Relaxed structures: P4/mcc TaTe4(100) on P21/c HfO2(11-1)

2 cells of TaTe4(100) on 2 of HfO2(11-1), with [001] along [101]; the film is strained by −0.2% and −2.9% in the plane and +0.4% along its normal. The learned potential PET-MAD placed the film on the substrate, for up to three pairs of terminations. DFT then relaxed up to 6 Å on each side of the interface, with the rest of the substrate held and the rest of the film rigid, and the same atoms of each slab alone.

The interface (48 Hf, 96 O, 8 Ta and 32 Te atoms), relaxed in r2SCAN+rVV10:
184
Lattice="6.7011 0 0 -0.268 13.0119 0 0 0 44.8" pbc="T T F"
O 4.355 2.137 6.935
O 0.871 8.643 6.935
O 1.393 1.304 7.381
O 4.61 7.81 7.381
O 6.086 4.485 7.48
O 2.601 10.991 7.48
Hf 6.097 2.254 7.83
Hf 2.613 8.76 7.83
O 5.948 0.157 7.885
O 2.463 6.662 7.885
O 3.078 4.288 8.043
O 6.294 10.794 8.043
Hf 4.458 5.872 8.104
Hf 0.974 12.378 8.104
Hf 2.988 2.244 8.366
Hf 1.156 5.16 8.391
Hf 6.205 8.75 8.366
Hf 4.373 11.666 8.391
O 3.2 0.106 8.889
O 6.416 6.612 8.889
O 1.008 3.191 9.093
O 4.224 9.697 9.093
O 4.912 2.403 9.425
O 1.428 8.909 9.425
O 4.22 6.134 10.066
O 0.735 12.64 10.066
O 1.455 5.437 10.448
O 4.672 11.943 10.448
O 2.738 2.02 10.666
O 5.955 8.526 10.666
Hf 6.169 6.36 10.99
Hf 2.684 12.866 10.99
O 5.993 4.32 11.145
O 2.509 10.826 11.145
Hf 1.229 3.392 11.229
Hf 4.445 9.898 11.229
Hf 4.686 2.76 11.418
Hf 1.202 9.266 11.418
O 6.627 1.845 11.532
O 3.143 8.351 11.532
Hf 2.943 6.339 11.695
Hf 6.16 12.845 11.695
O 3.189 4.167 11.994
O 6.406 10.673 11.994
O 4.451 0.744 12.203
O 0.967 7.249 12.203
O 4.879 6.458 12.573
O 1.394 12.964 12.573
O 1.018 3.814 13.242
O 4.235 10.32 13.242
O 4.93 3.023 13.613
O 1.446 9.529 13.613
O 2.709 6.116 13.822
O 5.926 12.622 13.822
Hf 2.956 3.932 14.131
Hf 6.173 10.438 14.131
O 2.761 1.908 14.272
O 5.977 8.414 14.272
Hf 4.698 1.02 14.391
Hf 1.214 7.525 14.391
Hf 1.467 0.35 14.563
Hf 4.683 6.856 14.563
O -0.08 5.967 14.682
O 3.136 12.473 14.682
Hf 6.426 3.943 14.823
Hf 2.941 10.449 14.823
O -0.029 1.759 15.132
O 3.188 8.265 15.132
O 4.452 4.853 15.341
O 0.967 11.358 15.341
O 1.662 4.062 15.712
O 4.879 10.568 15.712
O 4.503 1.417 16.381
O 1.018 7.923 16.381
O 1.714 0.626 16.751
O 4.93 7.132 16.751
O 6.194 3.72 16.96
O 2.709 10.225 16.96
Hf 6.441 1.535 17.27
Hf 2.956 8.041 17.27
O 2.761 6.017 17.41
O 5.977 12.523 17.41
Hf 4.698 5.129 17.529
Hf 1.214 11.635 17.529
Hf 1.467 4.459 17.701
Hf 4.683 10.965 17.701
O 3.404 3.57 17.821
O -0.08 10.076 17.821
Hf 3.209 1.546 17.961
Hf 6.426 8.052 17.961
O -0.029 5.868 18.271
O 3.188 12.374 18.271
O 1.235 2.456 18.479
O 4.452 8.962 18.479
O 5.147 1.665 18.85
O 1.662 8.171 18.85
O 4.503 5.526 19.519
O 1.018 12.032 19.519
O 1.704 4.751 19.888
O 4.922 11.254 19.89
O 2.975 1.312 20.101
O 6.192 7.821 20.102
Hf 6.437 5.645 20.4
Hf 2.951 12.15 20.404
O 6.23 3.63 20.52
O 2.746 10.136 20.529
Hf 1.475 2.724 20.656
Hf 4.694 9.232 20.663
Hf 4.935 2.092 20.855
Hf 1.45 8.597 20.861
O 0.18 1.167 20.962
O 3.396 7.675 20.967
Hf 3.211 5.636 21.1
Hf 6.431 12.141 21.102
O 3.422 3.466 21.41
O -0.058 9.973 21.418
O 4.714 0.042 21.647
O 1.227 6.552 21.651
O 5.162 5.818 22.012
O 1.676 12.329 22.022
O 1.235 3.17 22.627
O 4.458 9.675 22.636
O 5.16 2.303 22.972
O 1.677 8.817 22.993
O 2.964 5.392 23.21
O 6.186 11.902 23.219
Hf 4.997 0.334 23.705
Hf 3.167 3.253 23.68
Hf 1.517 6.835 23.715
Hf 6.387 9.761 23.696
O 3.071 1.208 23.936
O 6.281 7.715 23.919
Hf 4.924 6.134 23.983
Hf 1.437 12.627 24.001
Hf 0.044 3.244 24.212
O 0.208 5.342 24.21
Hf 3.265 9.747 24.223
O 3.415 11.839 24.184
O 0.106 1.063 24.525
O 3.357 7.553 24.505
O 4.765 4.147 24.669
O 1.274 10.671 24.711
O 1.809 3.328 25.136
O 5.025 9.843 25.146
Te 1.852 0.816 27.099
Te 1.621 7.358 27.121
Te 4.91 12.546 27.098
Te 5.031 6.045 27.177
Te 5.155 2.283 28.248
Te 1.689 4.585 28.287
Te 5.006 8.8 28.296
Te 1.58 11.092 28.285
Ta 0.158 0.191 29.322
Ta 3.51 0.181 29.343
Ta 3.333 6.703 29.346
Ta -0.008 6.698 29.378
Te 1.812 2.347 30.256
Te 5.026 4.53 30.276
Te 1.659 8.855 30.287
Te 4.93 11.058 30.277
Te 5.182 1.153 31.493
Te 1.676 5.733 31.511
Te 5.008 7.655 31.505
Te 1.555 12.252 31.491
Te 1.807 1.219 33.687
Te 5.028 5.675 33.687
Te 1.673 7.725 33.687
Te 4.894 12.181 33.687
Te 5.154 2.36 34.914
Te 1.689 4.542 34.916
Te 5.02 8.866 34.914
Te 1.555 11.048 34.916
Ta 0.139 0.201 35.811
Ta 3.49 0.201 35.806
Ta 0.005 6.707 35.811
Ta 3.356 6.707 35.806
Te 1.794 2.305 36.91
Te 5.044 4.61 36.911
Te 1.66 8.811 36.91
Te 4.91 11.116 36.911
Te 5.158 0.826 38.037
Te 1.684 6.073 38.03
Te 5.024 7.332 38.037
Te 1.55 12.579 38.03

The strained slab of P4/mcc TaTe4(100) alone (8 Ta and 32 Te atoms), relaxed in r2SCAN+rVV10:
40
Lattice="6.7011 0 0 -0.268 13.0119 0 0 0 24" pbc="T T F"
Te 1.798 0.809 6.496
Te 5.022 6.062 6.496
Te 1.664 7.315 6.496
Te 4.888 12.568 6.496
Te 5.132 2.287 7.653
Te 1.688 4.586 7.652
Te 4.998 8.793 7.653
Te 1.554 11.092 7.652
Ta 0.126 0.183 8.729
Ta 3.478 0.182 8.727
Ta -0.009 6.689 8.729
Ta 3.344 6.688 8.727
Te 1.788 2.343 9.645
Te 5.031 4.527 9.646
Te 1.654 8.849 9.645
Te 4.897 11.033 9.646
Te 5.149 1.145 10.88
Te 1.668 5.724 10.878
Te 5.015 7.651 10.88
Te 1.534 12.23 10.878
Te 1.784 1.207 13.042
Te 5.005 5.663 13.042
Te 1.65 7.713 13.042
Te 4.871 12.169 13.042
Te 5.13 2.348 14.27
Te 1.666 4.529 14.271
Te 4.997 8.854 14.27
Te 1.532 11.035 14.271
Ta 0.116 0.188 15.166
Ta 3.467 0.189 15.161
Ta -0.018 6.694 15.166
Ta 3.333 6.694 15.161
Te 1.771 2.293 16.265
Te 5.021 4.598 16.266
Te 1.637 8.799 16.265
Te 4.887 11.103 16.266
Te 5.135 0.814 17.392
Te 1.661 6.061 17.385
Te 5.001 7.32 17.392
Te 1.527 12.567 17.385
